Relaxed point defects in S2In2Se (P-3m1)

Each is one defect in a periodic cell, named by the atoms that it adds and removes. Nearby atoms may have rearranged, and its site needn't be the most stable one. Unless it was free, the lattice is the bulk crystal's, which may come from another functional.

One S vacancy (In28S27Se14, charge -2), relaxed in r2SCAN+rVV10:
69
Lattice="7.8748 6.8198 0 9.8435 -3.4099 0 3.9374 0 -18.9492" pbc="T T T"
S 11.592 2.318 -17.507
S 13.888 5.433 -17.463
S 10.024 -1.255 -17.376
S 7.626 2.146 -17.394
S 15.618 2.09 -17.41
S 19.646 2.352 -17.383
In 13.465 0.819 -16.454
In 12.47 -1.967 -16.445
In 5.492 0.918 -16.425
In 9.696 1.048 -16.436
In 17.692 1.068 -16.431
In 15.885 4.363 -16.391
In 11.762 4.531 -16.421
S 11.923 -2.201 -14.037
S 5.992 1.154 -13.995
S 9.869 1.183 -14.027
S 17.75 1.174 -14.009
S 13.817 1.256 -13.995
S 11.867 4.591 -14.012
S 15.817 4.569 -13.988
In 11.928 0.037 -12.501
In 15.781 0.048 -12.459
In 4.012 0.108 -12.474
In 9.897 3.474 -12.461
In 7.933 0.066 -12.416
In 13.825 3.438 -12.396
In 17.762 3.475 -12.45
Se 5.954 -1.086 -11.051
Se 9.931 -1.064 -11.079
Se 11.833 2.309 -11.058
Se 7.933 2.355 -11.055
Se 9.909 5.761 -11.091
Se 13.855 -1.064 -11.015
Se 15.823 2.32 -11.037
Se 11.803 -2.278 -7.917
Se 5.886 1.143 -7.9
Se 9.83 1.148 -7.903
Se 13.778 1.146 -7.898
Se 7.865 4.535 -7.895
Se 11.792 4.541 -7.894
Se 15.729 4.545 -7.914
In 3.922 0.002 -6.551
In 7.86 0.007 -6.569
In 11.806 0.005 -6.572
In 17.706 3.413 -6.574
In 5.895 3.416 -6.534
In 9.832 3.414 -6.521
In 13.769 3.422 -6.541
S 9.833 -1.128 -4.974
S 5.899 -1.13 -4.932
S 3.917 2.279 -4.928
S 7.861 2.274 -4.913
S 11.797 2.273 -4.918
S 15.74 2.284 -4.925
S 9.832 5.698 -4.923
In 9.807 -1.152 -2.589
In 5.877 -1.155 -2.534
In 7.834 2.248 -2.512
In 11.781 2.25 -2.517
In 3.892 2.261 -2.529
In 15.724 2.26 -2.525
In 9.818 5.666 -2.524
S 7.867 -2.272 -1.458
S 1.907 1.135 -1.453
S 7.848 4.536 -1.452
S 5.851 1.115 -1.449
S 9.809 1.098 -1.445
S 13.758 1.122 -1.439
S 11.794 4.53 -1.445

One S vacancy (In28S27Se14, charge -1, atomic moments summing to 0.6 μB), relaxed in r2SCAN+rVV10:
69
Lattice="7.8748 6.8198 0 9.8435 -3.4099 0 3.9374 0 -18.9492" pbc="T T T"
S 11.665 2.257 -17.487
S 13.862 5.555 -17.457
S 10.015 -1.235 -17.391
S 15.659 2.14 -17.431
S 7.674 2.209 -17.414
S 19.706 2.341 -17.41
In 12.353 -2.051 -16.427
In 13.576 0.856 -16.437
In 5.555 1.04 -16.412
In 9.708 1.066 -16.421
In 17.718 1.118 -16.415
In 15.855 4.422 -16.39
In 11.808 4.503 -16.416
S 11.895 -2.221 -14.022
S 5.952 1.164 -13.999
S 9.869 1.168 -14.02
S 13.811 1.195 -14.011
S 17.752 1.169 -14.007
S 11.865 4.581 -14.013
S 15.807 4.564 -13.99
In 11.91 0.024 -12.461
In 9.896 3.464 -12.458
In 7.948 0.048 -12.413
In 15.778 0.037 -12.439
In 3.992 0.097 -12.443
In 13.82 3.455 -12.403
In 17.761 3.452 -12.43
Se 5.958 -1.079 -11.065
Se 9.924 -1.088 -11.068
Se 7.928 2.338 -11.069
Se 11.842 2.309 -11.072
Se 15.8 2.315 -11.052
Se 9.905 5.739 -11.08
Se 13.849 -1.073 -11.011
Se 11.8 -2.282 -7.911
Se 5.879 1.139 -7.899
Se 9.826 1.146 -7.906
Se 13.772 1.141 -7.893
Se 7.861 4.532 -7.893
Se 11.788 4.538 -7.889
Se 15.721 4.536 -7.912
In 7.857 0.003 -6.576
In 11.8 0.001 -6.57
In 17.7 3.41 -6.569
In 3.919 -0.002 -6.544
In 5.891 3.412 -6.538
In 9.828 3.41 -6.52
In 13.762 3.417 -6.535
S 9.826 -1.132 -4.981
S 5.896 -1.133 -4.935
S 3.912 2.275 -4.933
S 7.859 2.269 -4.924
S 11.791 2.267 -4.922
S 15.737 2.282 -4.931
S 9.826 5.691 -4.926
In 9.804 -1.156 -2.6
In 5.871 -1.157 -2.541
In 7.83 2.246 -2.529
In 11.78 2.249 -2.527
In 3.89 2.26 -2.537
In 15.72 2.258 -2.536
In 9.813 5.665 -2.532
S 7.863 -2.275 -1.461
S 1.905 1.135 -1.455
S 5.851 1.115 -1.451
S 9.804 1.095 -1.455
S 7.844 4.53 -1.456
S 13.755 1.122 -1.443
S 11.786 4.528 -1.448

One Se vacancy (In28S28Se13, charge +2), relaxed in r2SCAN+rVV10:
69
Lattice="7.8748 6.8198 0 9.8435 -3.4099 0 3.9374 0 -18.9492" pbc="T T T"
S 9.85 -1.179 -17.368
S 13.794 -1.135 -17.419
S 11.845 2.242 -17.422
S 7.843 2.269 -17.431
S 15.732 2.298 -17.356
S 19.725 2.304 -17.431
S 13.832 5.694 -17.357
In 9.843 1.136 -16.412
In 17.743 1.145 -16.411
In 11.832 4.541 -16.395
In 11.85 -2.261 -16.313
In 13.792 1.11 -16.304
In 5.892 1.153 -16.308
In 15.768 4.55 -16.221
S 9.67 1.218 -13.996
S 17.889 1.245 -13.992
S 11.852 4.354 -13.977
S 11.887 -2.226 -13.877
S 13.795 1.06 -13.862
S 5.833 1.173 -13.868
S 15.764 4.547 -13.81
In 3.964 -0.294 -12.653
In 11.562 0.16 -12.668
In 16.014 0.153 -12.657
In 7.884 -0.023 -12.197
In 13.834 3.412 -12.167
In 17.715 3.447 -12.217
In 9.851 3.43 -12.121
Se 7.761 2.32 -10.954
Se 9.953 5.802 -10.953
Se 5.836 -1.057 -10.929
Se 9.98 -1.073 -10.944
Se 15.774 2.149 -10.93
Se 11.847 2.161 -10.949
Se 11.809 -2.275 -7.974
Se 5.872 1.141 -7.979
Se 9.818 1.137 -7.965
Se 13.766 1.105 -7.976
Se 7.87 4.542 -7.966
Se 11.79 4.527 -7.973
Se 15.736 4.533 -8.003
In 3.924 -0.006 -6.602
In 7.847 -0.004 -6.628
In 11.796 -0.001 -6.599
In 5.9 3.409 -6.594
In 9.83 3.408 -6.588
In 13.772 3.398 -6.63
In 17.711 3.415 -6.612
S 5.899 -1.145 -5.045
S 9.823 -1.138 -5.043
S 3.927 2.273 -5.021
S 7.859 2.267 -5.026
S 11.807 2.273 -5.032
S 15.743 2.279 -5.037
S 9.835 5.685 -5.026
In 5.892 -1.142 -2.649
In 9.829 -1.142 -2.647
In 3.921 2.27 -2.627
In 7.861 2.266 -2.631
In 11.802 2.269 -2.636
In 15.737 2.274 -2.639
In 9.833 5.679 -2.631
S 7.862 -2.269 -1.539
S 1.948 1.137 -1.53
S 5.891 1.129 -1.529
S 9.835 1.132 -1.536
S 13.772 1.14 -1.525
S 7.861 4.546 -1.531
S 11.805 4.545 -1.534

One In vacancy (In27S28Se14, charge -3), loosely relaxed in r2SCAN+rVV10:
69
Lattice="7.8748 6.8198 0 9.8435 -3.4099 0 3.9374 0 -18.9492" pbc="T T T"
S 13.78 -1.137 -17.528
S 7.896 2.276 -17.536
S 13.801 5.675 -17.525
S 9.823 -1.147 -17.4
S 15.778 2.24 -17.398
S 11.82 2.274 -17.397
S 19.713 2.289 -17.399
In 11.916 -2.2 -16.41
In 13.787 1.012 -16.407
In 17.75 1.009 -16.404
In 9.745 1.196 -16.412
In 11.937 4.612 -16.406
In 15.649 4.582 -16.402
S 11.81 -2.257 -13.996
S 13.772 1.126 -13.986
S 17.745 1.133 -13.989
S 9.847 1.154 -13.992
S 11.844 4.531 -13.986
S 15.75 4.53 -13.988
S 5.909 1.133 -13.949
In 15.75 -0.136 -12.462
In 4.064 0.062 -12.464
In 7.772 0.069 -12.462
In 11.808 -0.009 -12.438
In 9.847 3.426 -12.434
In 13.811 3.409 -12.419
In 17.73 3.415 -12.437
Se 9.795 -1.105 -11.087
Se 15.782 2.214 -11.084
Se 11.825 2.28 -11.053
Se 9.911 5.734 -11.093
Se 5.926 -1.171 -10.967
Se 13.745 -1.11 -10.974
Se 7.922 2.306 -10.975
Se 11.794 -2.282 -7.901
Se 5.888 1.129 -7.918
Se 9.839 1.12 -7.914
Se 13.764 1.124 -7.92
Se 7.866 4.549 -7.916
Se 11.786 4.546 -7.923
Se 15.753 4.533 -7.923
In 3.923 0 -6.557
In 7.866 -0.006 -6.576
In 5.898 3.408 -6.573
In 9.831 3.405 -6.57
In 13.77 3.411 -6.594
In 11.804 -0.005 -6.547
In 17.71 3.407 -6.543
S 5.904 -1.139 -4.968
S 7.868 2.274 -4.956
S 11.808 2.282 -4.961
S 15.736 2.273 -4.958
S 9.832 -1.128 -4.919
S 3.937 2.278 -4.925
S 9.84 5.681 -4.921
In 5.9 -1.146 -2.569
In 7.866 2.27 -2.557
In 11.805 2.28 -2.562
In 15.732 2.266 -2.56
In 9.841 -1.137 -2.509
In 3.921 2.265 -2.514
In 9.829 5.688 -2.511
S 7.856 -2.283 -1.479
S 5.909 1.121 -1.484
S 13.764 1.147 -1.475
S 9.839 1.159 -1.474
S 7.846 4.541 -1.475
S 11.816 4.547 -1.477
S 1.958 1.138 -1.435

One In vacancy (In27S28Se14, charge -1), loosely relaxed in r2SCAN+rVV10:
69
Lattice="7.8748 6.8198 0 9.8435 -3.4099 0 3.9374 0 -18.9492" pbc="T T T"
S 9.933 -1.207 -17.478
S 11.826 2.126 -17.514
S 15.813 2.141 -17.484
S 13.775 5.671 -17.532
S 13.814 -1.278 -17.373
S 7.927 2.191 -17.385
S 19.745 2.178 -17.417
In 15.766 4.478 -16.586
In 13.81 1.044 -16.401
In 11.838 -2.4 -16.259
In 9.896 1.027 -16.279
In 17.805 1.058 -16.279
In 11.905 4.376 -16.32
In 5.982 1.042 -16.229
S 15.494 4.72 -14.206
S 13.701 1.14 -14.02
S 11.761 4.643 -13.98
S 11.703 -2.305 -13.877
S 5.773 1.227 -13.87
S 9.804 1.238 -13.916
S 17.705 1.229 -13.903
In 17.374 3.641 -12.883
In 13.622 3.441 -12.563
In 11.673 -0.016 -12.411
In 7.712 0.269 -12.43
In 15.64 0.055 -12.322
In 10.075 3.915 -11.809
Se 3.557 -0.412 -11.224
Se 15.762 2.443 -11.181
Se 9.596 -1.132 -11.139
Se 11.927 2.198 -10.955
Se 7.879 2.47 -10.954
Se 5.77 -1.174 -10.892
Se 13.657 -0.982 -10.92
Se 11.773 -2.307 -7.954
Se 5.887 1.119 -7.951
Se 9.826 1.119 -7.941
Se 13.792 1.121 -7.941
Se 7.873 4.541 -7.924
Se 11.776 4.507 -7.926
Se 15.738 4.512 -7.929
In 3.915 -0.015 -6.617
In 7.857 -0.024 -6.605
In 11.81 -0.02 -6.624
In 5.902 3.392 -6.587
In 9.823 3.386 -6.553
In 13.764 3.39 -6.589
In 17.703 3.395 -6.551
S 5.889 -1.153 -4.994
S 9.83 -1.15 -4.983
S 7.861 2.246 -4.976
S 11.799 2.24 -4.978
S 15.74 2.247 -4.962
S 3.922 2.253 -5
S 9.838 5.665 -4.955
In 5.894 -1.19 -2.605
In 9.822 -1.189 -2.594
In 3.917 2.224 -2.609
In 7.854 2.22 -2.583
In 11.799 2.211 -2.585
In 15.733 2.223 -2.571
In 9.831 5.639 -2.562
S 7.857 -2.316 -1.492
S 1.953 1.108 -1.495
S 5.877 1.084 -1.511
S 9.825 1.086 -1.495
S 13.766 1.077 -1.49
S 7.861 4.493 -1.49
S 11.81 4.493 -1.497

One In vacancy (In27S28Se14, charge -2, atomic moments summing to 0.7 μB), loosely relaxed in r2SCAN+rVV10:
69
Lattice="7.8748 6.8198 0 9.8435 -3.4099 0 3.9374 0 -18.9492" pbc="T T T"
S 13.825 -1.158 -17.509
S 7.859 2.263 -17.514
S 13.81 5.727 -17.507
S 9.84 -1.144 -17.419
S 11.828 2.282 -17.414
S 15.778 2.255 -17.413
S 19.711 2.29 -17.413
In 13.794 1.013 -16.455
In 9.75 1.201 -16.466
In 11.944 4.623 -16.451
In 11.925 -2.198 -16.45
In 17.751 1.016 -16.443
In 15.658 4.594 -16.445
S 11.814 -2.258 -14.019
S 5.918 1.144 -14.03
S 13.776 1.134 -14.02
S 17.761 1.144 -14.014
S 9.86 1.151 -14.031
S 11.844 4.539 -14.018
S 15.765 4.537 -14.017
In 4.075 0.082 -12.571
In 7.79 0.094 -12.574
In 15.761 -0.119 -12.55
In 11.808 0.011 -12.493
In 9.858 3.436 -12.489
In 13.823 3.408 -12.488
In 17.744 3.424 -12.487
Se 9.768 -1.117 -11.103
Se 15.779 2.188 -11.114
Se 11.818 2.273 -11.072
Se 9.921 5.721 -11.099
Se 5.921 -1.178 -11.018
Se 13.726 -1.134 -11.017
Se 7.907 2.286 -11.018
Se 11.791 -2.286 -7.852
Se 5.878 1.122 -7.88
Se 9.839 1.119 -7.872
Se 13.758 1.113 -7.879
Se 7.865 4.544 -7.87
Se 11.781 4.544 -7.877
Se 15.752 4.524 -7.881
In 13.764 3.405 -6.558
In 3.92 -0.005 -6.495
In 7.861 -0.009 -6.543
In 11.8 -0.012 -6.493
In 5.895 3.403 -6.529
In 9.828 3.4 -6.514
In 17.71 3.402 -6.484
S 5.896 -1.143 -4.938
S 9.825 -1.133 -4.89
S 3.933 2.274 -4.89
S 7.864 2.268 -4.929
S 11.804 2.277 -4.927
S 15.733 2.27 -4.931
S 9.836 5.675 -4.879
In 5.896 -1.145 -2.539
In 9.836 -1.14 -2.481
In 3.913 2.264 -2.48
In 7.862 2.268 -2.53
In 11.801 2.278 -2.53
In 15.729 2.269 -2.532
In 9.823 5.691 -2.47
S 7.852 -2.283 -1.452
S 5.903 1.122 -1.458
S 9.834 1.156 -1.451
S 11.813 4.547 -1.45
S 1.95 1.14 -1.402
S 13.764 1.148 -1.448
S 7.839 4.538 -1.449

One interstitial S atom (In28S29Se14, charge -2), loosely relaxed in r2SCAN+rVV10:
71
Lattice="7.8748 6.8198 0 9.8435 -3.4099 0 3.9374 0 -18.9492" pbc="T T T"
S 3.951 -0.013 -18.131
S 10.052 -1.115 -17.544
S 7.787 2.099 -17.534
S 11.696 2.444 -17.529
S 15.73 2.257 -17.39
S 13.854 -0.585 -17.25
S 19.143 2.084 -17.172
S 14.244 5.319 -17.236
In 12.078 -2.286 -16.59
In 5.766 0.896 -16.594
In 11.694 4.791 -16.594
In 9.837 1.135 -16.477
In 17.358 0.793 -16.219
In 13.633 1.584 -16.239
In 16.229 4.415 -16.248
S 11.843 -2.226 -14.129
S 5.94 1.116 -14.141
S 9.853 1.145 -14.067
S 11.799 4.551 -14.132
S 13.797 1.295 -13.866
S 15.905 4.477 -13.871
S 17.583 1.067 -13.843
In 3.957 0.014 -12.714
In 7.884 -0.002 -12.506
In 11.848 0.007 -12.507
In 9.855 3.44 -12.501
In 13.783 3.398 -12.29
In 17.716 3.443 -12.279
In 15.799 0.023 -12.235
Se 13.784 -1.184 -11.122
Se 5.882 -1.077 -11.134
Se 9.927 5.721 -11.133
Se 9.895 -1.047 -11.047
Se 7.952 2.226 -11.033
Se 11.758 2.279 -11.049
Se 15.761 2.305 -10.863
Se 5.884 1.118 -7.969
Se 11.772 -2.3 -7.919
Se 9.833 1.116 -7.926
Se 13.751 1.12 -7.944
Se 7.872 4.547 -7.917
Se 11.788 4.526 -7.944
Se 15.745 4.527 -7.916
In 3.92 -0.013 -6.604
In 7.854 -0.005 -6.598
In 11.797 -0.018 -6.572
In 5.89 3.397 -6.616
In 9.831 3.394 -6.57
In 13.761 3.4 -6.589
In 17.7 3.399 -6.516
S 5.878 -1.139 -5.009
S 3.939 2.274 -5.01
S 7.858 2.252 -5.01
S 11.805 2.266 -4.975
S 15.731 2.26 -4.958
S 9.833 -1.139 -4.938
S 9.838 5.671 -4.943
In 5.883 -1.147 -2.615
In 7.885 2.247 -2.616
In 3.941 2.281 -2.616
In 11.814 2.266 -2.577
In 15.749 2.268 -2.552
In 9.846 -1.15 -2.533
In 9.84 5.674 -2.537
S 7.836 -2.261 -1.513
S 2.008 1.149 -1.504
S 5.901 1.132 -1.543
S 9.841 1.144 -1.496
S 13.776 1.127 -1.497
S 7.869 4.498 -1.517
S 11.821 4.534 -1.493

One interstitial Se atom (In28S28Se15, charge -2), loosely relaxed in r2SCAN+rVV10:
71
Lattice="7.8748 6.8198 0 9.8435 -3.4099 0 3.9374 0 -18.9492" pbc="T T T"
Se 3.969 0 -18.265
S 10.058 -1.1 -17.524
S 7.805 2.116 -17.507
S 11.708 2.45 -17.494
S 15.747 2.281 -17.359
S 13.881 -0.564 -17.168
S 19.151 2.108 -17.094
S 14.254 5.335 -17.138
In 12.083 -2.252 -16.549
In 5.798 0.922 -16.536
In 11.698 4.79 -16.544
In 9.847 1.146 -16.444
In 17.356 0.8 -16.18
In 13.652 1.625 -16.191
In 16.263 4.425 -16.195
S 11.847 -2.227 -14.088
S 5.95 1.115 -14.081
S 11.797 4.543 -14.087
S 9.859 1.135 -14.036
S 17.583 1.058 -13.803
S 13.803 1.298 -13.822
S 15.913 4.462 -13.82
In 3.959 0.001 -12.669
In 7.893 -0.02 -12.456
In 11.853 -0.004 -12.479
In 9.863 3.426 -12.478
In 15.804 -0.001 -12.204
In 13.797 3.373 -12.221
In 17.718 3.43 -12.237
Se 13.786 -1.194 -11.086
Se 5.888 -1.092 -11.094
Se 9.93 5.707 -11.102
Se 9.907 -1.059 -11.008
Se 7.963 2.216 -11.001
Se 11.756 2.262 -11.013
Se 15.777 2.28 -10.818
Se 5.918 1.145 -7.992
Se 13.775 1.147 -7.957
Se 11.821 4.549 -7.965
Se 11.81 -2.268 -7.938
Se 9.874 1.14 -7.937
Se 7.911 4.57 -7.94
Se 15.778 4.56 -7.939
In 3.957 0.014 -6.628
In 7.887 0.027 -6.619
In 11.831 0.007 -6.573
In 5.924 3.428 -6.644
In 9.87 3.419 -6.59
In 13.797 3.431 -6.612
In 17.737 3.429 -6.552
S 5.898 -1.107 -5.036
S 9.866 -1.118 -4.956
S 3.985 2.305 -5.036
S 7.891 2.267 -5.04
S 11.839 2.295 -4.985
S 15.763 2.287 -4.994
S 9.87 5.703 -4.973
In 5.881 -1.122 -2.642
In 9.863 -1.136 -2.553
In 7.906 2.241 -2.647
In 3.975 2.311 -2.642
In 11.828 2.284 -2.586
In 15.762 2.285 -2.592
In 9.858 5.692 -2.571
S 7.834 -2.24 -1.555
S 5.922 1.149 -1.555
S 7.884 4.498 -1.572
S 2.045 1.174 -1.543
S 9.861 1.15 -1.503
S 13.799 1.154 -1.511
S 11.827 4.556 -1.504

One interstitial In atom (In29S28Se14, charge +3), loosely relaxed in r2SCAN+rVV10:
71
Lattice="7.8748 6.8198 0 9.8435 -3.4099 0 3.9374 0 -18.9492" pbc="T T T"
S 9.815 -1.139 -17.571
S 13.804 -1.108 -17.598
S 11.868 2.228 -17.572
S 7.923 2.315 -17.569
S 19.694 2.261 -17.599
S 13.82 5.677 -17.592
S 15.769 2.274 -17.491
In 11.828 -2.262 -16.585
In 5.937 1.151 -16.578
In 11.835 4.532 -16.58
In 9.872 1.139 -16.513
In 13.81 1.12 -16.431
In 17.756 1.157 -16.443
In 15.752 4.554 -16.435
S 11.766 -2.246 -14.177
S 5.985 1.181 -14.167
S 11.848 4.466 -14.172
S 9.874 1.132 -14.099
S 13.814 1.072 -14.022
S 17.796 1.17 -14.03
S 15.71 4.572 -14.022
In 3.96 -0.002 -12.964
In 11.781 0.001 -12.511
In 15.849 0.034 -12.509
In 7.934 0.051 -12.509
In 13.797 3.318 -12.49
In 9.901 3.352 -12.534
In 17.677 3.463 -12.52
Se 9.965 5.752 -11.259
Se 13.815 -1.238 -11.247
Se 5.829 -1.081 -11.246
Se 9.859 -1.129 -11.111
Se 7.917 2.292 -11.119
Se 11.837 2.266 -11.109
Se 15.789 2.281 -11.099
In 3.939 0 -9.556
Se 9.818 1.134 -8.012
Se 13.757 1.146 -8
Se 7.84 4.535 -7.996
Se 15.742 4.542 -8.008
Se 11.894 -2.324 -7.865
Se 5.79 1.074 -7.855
Se 11.779 4.649 -7.863
In 7.922 -0.047 -6.605
In 11.802 0.089 -6.611
In 9.746 3.38 -6.596
In 13.82 3.414 -6.606
In 17.667 3.366 -6.604
In 5.858 3.474 -6.585
In 3.921 0.004 -6.149
S 9.884 -1.158 -5.088
S 7.797 2.242 -5.081
S 11.781 2.343 -5.09
S 15.724 2.282 -5.017
S 5.956 -1.159 -4.939
S 3.91 2.354 -4.939
S 9.77 5.644 -4.943
In 9.833 -1.145 -2.674
In 7.827 2.257 -2.669
In 11.778 2.291 -2.679
In 15.71 2.269 -2.602
In 5.882 -1.146 -2.532
In 3.91 2.292 -2.533
In 9.804 5.671 -2.533
S 9.815 1.14 -1.624
S 7.895 -2.272 -1.541
S 1.925 1.146 -1.521
S 5.892 1.147 -1.514
S 13.719 1.183 -1.533
S 7.818 4.508 -1.541
S 11.783 4.519 -1.515

One interstitial In atom (In29S28Se14, charge +1), relaxed in r2SCAN+rVV10:
71
Lattice="7.8748 6.8198 0 9.8435 -3.4099 0 3.9374 0 -18.9492" pbc="T T T"
S 13.483 -0.881 -17.845
S 13.903 5.245 -17.837
S 9.826 -1.215 -17.47
S 15.781 2.164 -17.477
S 19.571 2.231 -17.477
S 11.612 2.347 -17.495
S 7.579 2.071 -17.401
In 9.669 1.092 -16.554
In 13.643 1.195 -16.613
In 11.848 4.694 -16.593
In 11.931 -2.269 -16.52
In 15.745 4.451 -16.474
In 5.32 0.786 -16.433
In 17.659 0.913 -16.448
S 13.852 1.024 -14.174
S 12.05 4.639 -14.153
S 11.891 -2.194 -14.072
S 9.823 1.269 -14.115
S 17.872 1.166 -14.03
S 15.816 4.547 -14.045
S 6.104 1.244 -13.918
In 11.752 0.133 -12.764
In 13.924 3.239 -12.753
In 10.12 3.596 -12.722
In 4.083 0.107 -12.633
In 15.946 0.042 -12.518
In 7.976 0.051 -12.528
In 17.842 3.468 -12.426
Se 9.984 -1.023 -11.154
Se 11.936 2.333 -11.245
Se 10.03 5.736 -11.165
Se 6.002 -1.152 -11.069
Se 13.845 -1.033 -11.081
Se 15.82 2.32 -11.146
Se 8.07 2.362 -10.946
In 6.002 1.181 -9.937
Se 9.792 1.087 -7.865
Se 13.803 1.103 -7.897
Se 11.757 4.6 -7.895
Se 15.741 4.597 -7.866
Se 11.832 -2.292 -7.842
Se 7.825 4.524 -7.848
Se 5.884 1.133 -7.452
In 13.734 3.427 -6.613
In 11.823 0.014 -6.531
In 9.825 3.375 -6.545
In 17.699 3.416 -6.536
In 3.754 -0.1 -6.291
In 8.017 -0.084 -6.286
In 5.882 3.595 -6.31
S 11.813 2.284 -5.007
S 5.887 -1.145 -4.927
S 3.91 2.28 -4.875
S 7.865 2.285 -4.883
S 15.697 2.382 -4.903
S 9.735 5.623 -4.855
S 9.911 -1.177 -4.841
In 11.789 2.261 -2.614
In 5.877 -1.145 -2.531
In 3.885 2.244 -2.468
In 15.683 2.248 -2.503
In 7.82 2.265 -2.481
In 9.797 -1.144 -2.425
In 9.807 5.654 -2.439
S 13.709 1.125 -1.453
S 9.838 1.183 -1.486
S 11.821 4.504 -1.499
S 7.811 -2.299 -1.449
S 1.927 1.11 -1.397
S 5.863 1.111 -1.42
S 7.797 4.541 -1.437

S in place of one In atom (In27S29Se14, charge +1), loosely relaxed in r2SCAN+rVV10:
70
Lattice="7.8748 6.8198 0 9.8435 -3.4099 0 3.9374 0 -18.9492" pbc="T T T"
S 9.835 -1.146 -17.461
S 7.885 2.301 -17.45
S 11.854 2.266 -17.455
S 13.795 -1.161 -17.405
S 15.767 2.277 -17.398
S 19.722 2.287 -17.413
S 13.777 5.7 -17.414
In 9.862 1.143 -16.418
In 11.8 -2.254 -16.322
In 13.798 1.117 -16.346
In 5.947 1.153 -16.311
In 17.759 1.154 -16.343
In 11.827 4.529 -16.322
In 15.743 4.569 -16.349
S 9.851 1.142 -14.013
S 11.751 -2.252 -13.932
S 13.801 1.06 -13.94
S 5.95 1.177 -13.921
S 17.788 1.172 -13.935
S 11.845 4.477 -13.935
S 15.69 4.58 -13.939
In 11.749 -0.058 -12.452
In 9.947 3.38 -12.452
In 17.717 3.468 -12.459
In 15.801 -0.019 -12.431
In 7.847 0.099 -12.449
In 13.758 3.373 -12.449
S 3.931 -0.009 -11.912
Se 9.745 -1.114 -11.025
Se 11.878 2.199 -11.011
Se 15.775 2.288 -11.044
Se 7.95 2.358 -11.007
Se 13.764 -1.307 -10.923
Se 5.729 -1.022 -10.908
Se 10.031 5.79 -10.907
Se 13.768 1.105 -7.976
Se 7.875 4.55 -7.974
Se 15.713 4.546 -7.98
Se 11.79 -2.277 -7.939
Se 5.892 1.131 -7.942
Se 9.828 1.128 -7.946
Se 11.786 4.533 -7.943
In 3.922 -0.003 -6.578
In 7.862 -0.006 -6.593
In 11.799 0.002 -6.584
In 5.903 3.412 -6.604
In 9.825 3.404 -6.585
In 13.764 3.399 -6.619
In 17.695 3.412 -6.605
S 5.896 -1.141 -5.012
S 9.827 -1.143 -5.016
S 3.929 2.277 -5.009
S 7.862 2.278 -5.015
S 11.811 2.272 -5.016
S 15.738 2.276 -5.035
S 9.828 5.684 -5.009
In 5.893 -1.137 -2.621
In 9.83 -1.141 -2.622
In 3.927 2.273 -2.616
In 7.866 2.275 -2.62
In 11.809 2.271 -2.622
In 15.742 2.277 -2.636
In 9.832 5.685 -2.617
S 7.863 -2.275 -1.526
S 1.957 1.142 -1.521
S 5.898 1.139 -1.522
S 9.837 1.138 -1.53
S 13.78 1.144 -1.527
S 11.8 4.547 -1.524
S 7.859 4.552 -1.528

Se in place of one In atom (In27S28Se15, charge +1), loosely relaxed in r2SCAN+rVV10:
70
Lattice="7.8748 6.8198 0 9.8435 -3.4099 0 3.9374 0 -18.9492" pbc="T T T"
S 9.837 -1.143 -17.446
S 13.796 -1.147 -17.407
S 7.891 2.294 -17.446
S 11.847 2.262 -17.447
S 15.767 2.273 -17.405
S 19.712 2.276 -17.411
S 13.787 5.694 -17.414
In 9.86 1.143 -16.39
In 11.81 -2.262 -16.338
In 13.798 1.13 -16.336
In 17.745 1.145 -16.336
In 5.94 1.15 -16.327
In 11.831 4.533 -16.335
In 15.752 4.557 -16.34
S 9.845 1.143 -13.987
S 11.719 -2.225 -13.948
S 13.8 1.071 -13.932
S 5.989 1.182 -13.935
S 17.772 1.17 -13.93
S 11.838 4.438 -13.945
S 15.695 4.569 -13.936
In 11.76 -0.027 -12.421
In 15.792 -0.01 -12.408
In 7.868 0.067 -12.411
In 9.91 3.382 -12.417
In 13.77 3.373 -12.417
In 17.705 3.459 -12.435
Se 3.93 -0.005 -12.132
Se 9.779 -1.119 -11.007
Se 11.861 2.226 -11.002
Se 7.927 2.334 -10.997
Se 15.772 2.282 -11.028
Se 13.771 -1.244 -10.95
Se 5.784 -1.06 -10.941
Se 9.962 5.759 -10.944
Se 13.768 1.108 -7.969
Se 15.717 4.548 -7.972
Se 7.875 4.551 -7.967
Se 11.794 -2.277 -7.942
Se 5.89 1.13 -7.945
Se 9.83 1.129 -7.945
Se 11.788 4.539 -7.946
In 3.922 -0.002 -6.579
In 7.861 -0.002 -6.592
In 11.8 0.001 -6.584
In 5.903 3.41 -6.602
In 9.83 3.406 -6.586
In 13.764 3.402 -6.616
In 17.699 3.415 -6.602
S 5.898 -1.139 -5.011
S 9.828 -1.139 -5.014
S 3.93 2.277 -5.007
S 7.864 2.28 -5.013
S 11.811 2.272 -5.015
S 15.739 2.277 -5.033
S 9.829 5.685 -5.008
In 5.895 -1.135 -2.621
In 9.832 -1.139 -2.62
In 3.929 2.275 -2.616
In 7.867 2.276 -2.62
In 11.81 2.274 -2.621
In 15.742 2.277 -2.635
In 9.833 5.685 -2.617
S 7.865 -2.273 -1.526
S 1.959 1.142 -1.52
S 5.9 1.14 -1.522
S 9.838 1.14 -1.528
S 13.78 1.146 -1.524
S 11.802 4.549 -1.522
S 7.86 4.553 -1.526
